Relaxed structures from a DFT study of Cu on Pd's site in free-standing monolayer PdSe2 (pentagonal)

They can include metastable forms and reference structures, such as a clean host or a free molecule. Learned potentials proposed many of the starting structures, and made any amorphous part.

A slab (CuPd23Se48, net moment 1 μB), relaxed in HSE06:
72
Lattice="17.0428 11.6918 0 -17.0428 11.6918 0 0 0 17" pbc="T T F"
Se -8.525 10.161 7.746
Se -12.609 13.095 7.707
Se -1.226 1.382 7.813
Se -2.841 4.31 7.777
Se 2.831 4.315 7.759
Se -6.923 7.237 7.758
Se -1.247 7.239 7.765
Se 4.438 7.237 7.759
Se 10.118 7.239 7.764
Se -14.21 10.16 7.765
Se -2.845 10.162 7.764
Se 2.836 10.162 7.758
Se 8.518 10.16 7.76
Se 14.198 10.161 7.781
Se -6.924 13.085 7.76
Se -1.246 13.085 7.766
Se 4.436 13.084 7.758
Se 10.121 13.085 7.762
Se -8.523 16.01 7.756
Se -2.846 16.008 7.765
Se 2.834 16.006 7.763
Se 8.519 16.007 7.759
Se -1.244 18.934 7.768
Se 4.433 18.926 7.758
Pd -0.622 3.627 8.521
Pd 5.057 3.625 8.48
Pd -9.145 6.548 8.492
Pd -3.466 6.546 8.503
Pd 2.218 6.55 8.496
Pd 7.897 6.547 8.499
Pd -11.988 9.468 8.477
Pd -6.306 9.47 8.493
Pd -0.625 9.472 8.5
Pd 5.057 9.47 8.495
Pd 10.737 9.47 8.502
Cu -14.826 12.393 8.502
Pd -9.15 12.394 8.477
Pd -3.466 12.394 8.502
Pd 2.216 12.393 8.497
Pd 7.898 12.393 8.495
Pd 13.582 12.393 8.523
Pd -6.305 15.316 8.499
Pd -0.625 15.317 8.502
Pd 5.057 15.315 8.495
Pd 10.738 15.316 8.503
Pd -3.466 18.239 8.503
Pd 2.214 18.237 8.502
Pd -0.625 21.161 8.521
Se 1.599 2.934 9.234
Se -5.688 5.858 9.238
Se -0.002 5.861 9.239
Se 5.675 5.852 9.233
Se -9.77 8.784 9.22
Se -4.087 8.779 9.236
Se 1.597 8.781 9.233
Se 7.277 8.779 9.235
Se -11.385 11.712 9.187
Se -5.688 11.701 9.235
Se -0.004 11.702 9.237
Se 5.677 11.702 9.23
Se 11.356 11.702 9.24
Se -9.767 14.625 9.221
Se -4.085 14.625 9.239
Se 1.596 14.624 9.237
Se 7.277 14.625 9.231
Se -5.686 17.547 9.238
Se -0.005 17.549 9.24
Se 5.679 17.547 9.231
Se -4.089 20.468 9.246
Se 1.602 20.472 9.241
Se -0.002 -0.001 9.293
Se -4.086 2.934 9.252

A slab (CuPd23Se48, charge -1), relaxed in HSE06:
72
Lattice="17.0428 11.6918 0 -17.0428 11.6918 0 0 0 17" pbc="T T F"
Se -12.528 13.137 7.49
Se 2.825 4.316 7.704
Se -1.25 7.227 7.745
Se 4.462 7.246 7.724
Se -8.519 10.147 7.683
Se -2.844 10.156 7.725
Se 2.843 10.171 7.748
Se -6.899 13.095 7.676
Se -1.237 13.089 7.737
Se -8.509 16.024 7.706
Se -2.849 4.29 7.814
Se -6.926 7.228 7.753
Se 10.127 7.249 7.765
Se -14.232 10.15 7.789
Se 8.517 10.171 7.797
Se 4.44 13.094 7.795
Se 10.119 13.08 7.835
Se -2.836 16.019 7.758
Se 2.837 16.011 7.803
Se 8.517 16.002 7.797
Se -1.249 18.939 7.803
Se 4.396 18.94 7.811
Se 14.195 10.171 7.863
Se -1.225 1.33 7.968
Pd 5.077 3.634 8.377
Pd 2.242 6.556 8.437
Pd -6.303 9.469 8.449
Pd -9.126 12.393 8.378
Pd -0.619 3.613 8.546
Pd -3.465 6.541 8.501
Pd -9.146 6.554 8.501
Pd 7.904 6.55 8.48
Pd -11.992 9.482 8.455
Pd -0.626 9.466 8.464
Pd 5.058 9.472 8.495
Pd 10.729 9.469 8.547
Cu -14.826 12.393 8.5
Pd -3.459 12.39 8.456
Pd 2.216 12.393 8.501
Pd 7.891 12.396 8.546
Pd -6.297 15.318 8.454
Pd -0.627 15.315 8.506
Pd 5.057 15.321 8.538
Pd -3.473 18.237 8.521
Pd 13.558 12.394 8.623
Pd 10.734 15.317 8.553
Pd 2.19 18.231 8.564
Pd -0.646 21.153 8.624
Se -11.386 11.766 9.033
Se -9.763 14.616 9.137
Se 1.621 2.945 9.212
Se 0.035 5.847 9.191
Se 5.68 5.848 9.197
Se -5.686 5.867 9.249
Se -9.763 8.805 9.188
Se -4.086 8.785 9.206
Se 1.594 8.776 9.198
Se 7.268 8.767 9.243
Se -5.688 11.707 9.167
Se -0.009 11.693 9.207
Se -4.086 14.616 9.204
Se -5.696 17.538 9.235
Se -4.093 2.948 9.318
Se 5.669 11.697 9.264
Se 11.331 11.691 9.325
Se 1.588 14.616 9.254
Se 7.275 14.631 9.278
Se -0.031 17.541 9.277
Se 5.682 17.56 9.257
Se -4.102 20.455 9.294
Se 1.606 20.471 9.296
Se 16.96 11.65 9.51

A slab (CuPd23Se48, charge -1), relaxed in HSE06:
72
Lattice="17.0428 11.6918 0 -17.0428 11.6918 0 0 0 17" pbc="T T F"
Se -12.533 13.136 7.491
Se 2.822 4.313 7.715
Se 4.461 7.243 7.731
Se -8.518 10.143 7.677
Se -2.843 10.151 7.725
Se -6.899 13.092 7.671
Se -1.237 13.085 7.734
Se -8.51 16.021 7.705
Se -2.848 4.287 7.823
Se -6.924 7.223 7.752
Se -1.25 7.223 7.754
Se 10.126 7.247 7.766
Se -14.232 10.145 7.775
Se 2.843 10.166 7.752
Se 8.517 10.168 7.801
Se 4.441 13.089 7.794
Se 10.12 13.077 7.84
Se -2.837 16.016 7.752
Se 2.838 16.007 7.796
Se 8.519 15.998 7.798
Se -1.249 18.936 7.795
Se 4.397 18.936 7.802
Se 14.195 10.17 7.863
Se -1.225 1.329 7.975
Pd 5.076 3.631 8.381
Pd 2.241 6.554 8.447
Pd -11.992 9.479 8.445
Pd -6.303 9.466 8.446
Pd -9.127 12.389 8.372
Pd -6.298 15.315 8.45
Pd -3.466 6.538 8.508
Pd 7.904 6.547 8.482
Pd -9.146 6.55 8.498
Pd -0.626 9.463 8.469
Pd 5.058 9.468 8.499
Pd 10.729 9.465 8.549
Cu -14.831 12.388 8.501
Pd -3.46 12.387 8.452
Pd 2.216 12.39 8.5
Pd 7.891 12.393 8.549
Pd -0.627 15.312 8.5
Pd 5.057 15.317 8.534
Pd -3.472 18.233 8.516
Pd -0.62 3.611 8.558
Pd 13.559 12.391 8.628
Pd 10.734 15.314 8.558
Pd 2.191 18.227 8.555
Pd -0.644 21.148 8.617
Se -11.387 11.761 9.027
Se -9.764 14.61 9.135
Se 1.62 2.942 9.225
Se 0.035 5.844 9.202
Se 5.681 5.844 9.203
Se -9.764 8.803 9.181
Se -4.087 8.783 9.207
Se 1.595 8.775 9.206
Se 7.268 8.764 9.246
Se -5.688 11.704 9.162
Se -0.009 11.692 9.207
Se -4.085 14.613 9.198
Se 1.588 14.614 9.248
Se -5.695 17.534 9.232
Se -4.093 2.944 9.326
Se -5.687 5.865 9.253
Se 5.668 11.695 9.266
Se 11.331 11.687 9.329
Se 7.274 14.628 9.278
Se -0.03 17.538 9.268
Se 5.681 17.557 9.251
Se -4.1 20.451 9.292
Se 1.609 20.468 9.287
Se 16.965 11.642 9.509

A slab (CuPd23Se48, charge +1), relaxed in rev-vdW-DF2:
72
Lattice="17.0348 11.7633 0 -17.0348 11.7633 0 0 0 18" pbc="T T F"
Se -1.23 1.411 8.14
Se 2.853 4.348 8.203
Se -2.847 4.354 8.203
Se -6.916 7.293 8.233
Se -1.241 7.294 8.216
Se 4.435 7.285 8.219
Se 10.118 7.285 8.227
Se -2.852 10.235 8.247
Se 2.826 10.23 8.223
Se 8.508 10.226 8.202
Se 14.175 10.205 8.189
Se 4.436 13.174 8.218
Se 10.119 13.176 8.187
Se -8.529 16.107 8.242
Se -2.856 16.103 8.248
Se 2.821 16.118 8.241
Se 8.507 16.117 8.222
Se -1.235 19.048 8.24
Se 4.457 19.057 8.244
Se -8.536 10.243 8.269
Se -14.205 10.263 8.316
Se -12.606 13.148 8.316
Se -6.929 13.162 8.28
Se -1.242 13.17 8.257
Pd -0.617 3.637 8.941
Pd 13.59 12.458 8.943
Pd 5.05 3.638 9.028
Pd -9.141 6.588 9.009
Pd -3.464 6.587 8.989
Pd 2.207 6.575 8.992
Pd 7.892 6.588 8.997
Pd -6.308 9.528 9.024
Pd -0.622 9.524 9.007
Pd 5.055 9.527 8.986
Pd 10.736 9.531 8.978
Cu -14.82 12.469 9.001
Pd -3.468 12.471 9.032
Pd 2.215 12.469 9.004
Pd 7.898 12.467 8.971
Pd -6.307 15.408 9.026
Pd -0.626 15.411 9.021
Pd 5.051 15.414 8.997
Pd 10.737 15.41 8.975
Pd -3.462 18.351 9.008
Pd 2.222 18.363 9.012
Pd -0.621 21.3 8.973
Pd -11.988 9.537 9.059
Pd -9.161 12.48 9.058
Se -0.001 0.027 9.685
Se -4.069 2.932 9.73
Se 1.599 2.912 9.685
Se 5.672 11.769 9.749
Se 11.358 11.777 9.721
Se -5.689 5.882 9.765
Se -0.028 5.881 9.757
Se 5.665 5.889 9.765
Se -9.758 8.82 9.795
Se -4.078 8.821 9.778
Se 1.607 8.819 9.765
Se 7.286 8.835 9.757
Se -5.69 11.762 9.813
Se -0.007 11.764 9.789
Se -9.746 14.733 9.813
Se -4.08 14.712 9.802
Se 1.603 14.708 9.785
Se 7.282 14.704 9.755
Se 5.671 17.645 9.786
Se -5.689 17.654 9.777
Se -0.005 17.654 9.787
Se -4.076 20.595 9.761
Se 1.576 20.591 9.799
Se -11.376 11.763 9.86

A slab (CuPd23Se48, net moment 1 μB), relaxed in rev-vdW-DF2:
72
Lattice="17.0348 11.7633 0 -17.0348 11.7633 0 0 0 18" pbc="T T F"
Se -2.85 4.342 8.242
Se 2.828 4.351 8.218
Se -6.916 7.286 8.229
Se -1.242 7.289 8.227
Se 4.446 7.29 8.233
Se 10.119 7.292 8.24
Se -8.53 10.229 8.213
Se -2.851 10.23 8.225
Se 2.832 10.232 8.236
Se 8.507 10.23 8.247
Se -12.602 13.179 8.182
Se -6.917 13.172 8.222
Se -1.238 13.172 8.229
Se 4.443 13.17 8.244
Se 10.121 13.17 8.248
Se -8.527 16.116 8.223
Se -2.852 16.113 8.228
Se 2.829 16.111 8.242
Se 8.508 16.11 8.243
Se -1.238 19.057 8.239
Se 4.436 19.052 8.24
Se -1.22 1.393 8.274
Se -14.211 10.238 8.256
Se 14.183 10.228 8.25
Pd -0.623 3.645 9.007
Pd 5.055 3.645 8.982
Pd -9.14 6.589 9.004
Pd -3.465 6.587 9.001
Pd 2.219 6.59 8.993
Pd 7.893 6.588 9.006
Pd -11.983 9.529 8.993
Pd -6.305 9.528 8.991
Pd -0.626 9.529 8.997
Pd 5.057 9.528 9.012
Pd 10.733 9.528 9.016
Cu -14.82 12.469 8.999
Pd -9.148 12.471 8.978
Pd -3.465 12.47 8.995
Pd 2.215 12.469 9.007
Pd 7.894 12.469 9.018
Pd 13.577 12.468 9.027
Pd -6.304 15.41 8.996
Pd -0.627 15.411 9.002
Pd 5.055 15.409 9.014
Pd 10.734 15.41 9.015
Pd 2.21 18.348 9.014
Pd -3.464 18.35 9.006
Pd -0.626 21.293 9.023
Se 1.605 2.936 9.743
Se -11.387 11.782 9.727
Se -4.075 2.947 9.791
Se -5.69 5.889 9.776
Se -0.007 5.885 9.764
Se 5.666 5.88 9.771
Se -9.757 8.834 9.761
Se -4.079 8.828 9.765
Se 1.599 8.826 9.769
Se 7.281 8.824 9.786
Se -5.692 11.767 9.762
Se -0.014 11.767 9.77
Se 5.667 11.767 9.786
Se 11.348 11.767 9.788
Se 17.032 11.76 9.818
Se -9.755 14.71 9.757
Se -4.078 14.708 9.767
Se 1.597 14.707 9.777
Se 7.281 14.709 9.786
Se -5.689 17.646 9.774
Se -0.016 17.65 9.778
Se 5.671 17.651 9.779
Se -4.077 20.586 9.788
Se 1.602 20.589 9.784

A slab (CuPd23Se48, charge -1), relaxed in rev-vdW-DF2:
72
Lattice="17.0348 11.7633 0 -17.0348 11.7633 0 0 0 18" pbc="T T F"
Se 2.901 4.387 8.037
Se -1.273 7.299 8.121
Se -14.214 10.156 8.15
Se -2.913 4.333 8.165
Se -6.924 7.292 8.242
Se 4.504 7.306 8.164
Se -8.532 10.229 8.25
Se -2.871 10.242 8.183
Se 2.853 10.249 8.177
Se -12.607 13.163 8.245
Se -1.246 13.189 8.216
Se 4.455 13.177 8.245
Se -1.235 1.334 8.327
Se 10.134 7.293 8.31
Se 8.519 10.229 8.295
Se -6.912 13.185 8.254
Se 10.122 13.164 8.307
Se -8.529 16.111 8.293
Se -2.855 16.129 8.282
Se 2.83 16.112 8.263
Se 8.504 16.108 8.262
Se 4.416 19.05 8.262
Se -1.243 19.064 8.308
Se 14.18 10.227 8.352
Pd 2.257 6.606 8.832
Pd -0.651 3.645 8.852
Pd -3.477 6.587 8.946
Pd -0.634 9.53 8.908
Pd 5.071 3.648 8.959
Pd -9.141 6.586 9.026
Pd -11.978 9.517 8.99
Pd -6.301 9.529 9.005
Pd 5.064 9.537 8.992
Cu -14.889 12.351 8.979
Pd -9.134 12.464 9.022
Pd -3.463 12.473 8.994
Pd 2.219 12.469 8.973
Pd -0.627 15.414 9.028
Pd 5.057 15.406 9.033
Pd 10.727 15.414 9.044
Pd 7.901 6.592 9.053
Pd 10.734 9.528 9.096
Pd 7.891 12.468 9.056
Pd 13.556 12.472 9.098
Pd -6.298 15.411 9.056
Pd 2.202 18.34 9.052
Pd -3.466 18.354 9.087
Pd -0.62 21.292 9.102
Se 1.58 2.902 9.434
Se 0.029 5.858 9.578
Se -4.063 8.827 9.74
Se 1.593 8.813 9.652
Se -0.009 11.749 9.714
Se -11.372 11.765 9.743
Se -4.068 2.975 9.799
Se -5.681 5.896 9.778
Se 5.653 5.897 9.755
Se -9.761 8.829 9.791
Se 7.266 8.825 9.815
Se -5.682 11.764 9.777
Se 5.655 11.769 9.8
Se -9.772 14.705 9.815
Se -4.071 14.699 9.806
Se 1.598 14.693 9.78
Se 7.278 14.71 9.81
Se -0.016 17.644 9.831
Se 5.673 17.645 9.799
Se 1.637 20.604 9.778
Se 11.333 11.772 9.871
Se -5.69 17.643 9.852
Se -4.083 20.584 9.884
Se 16.992 11.757 9.963
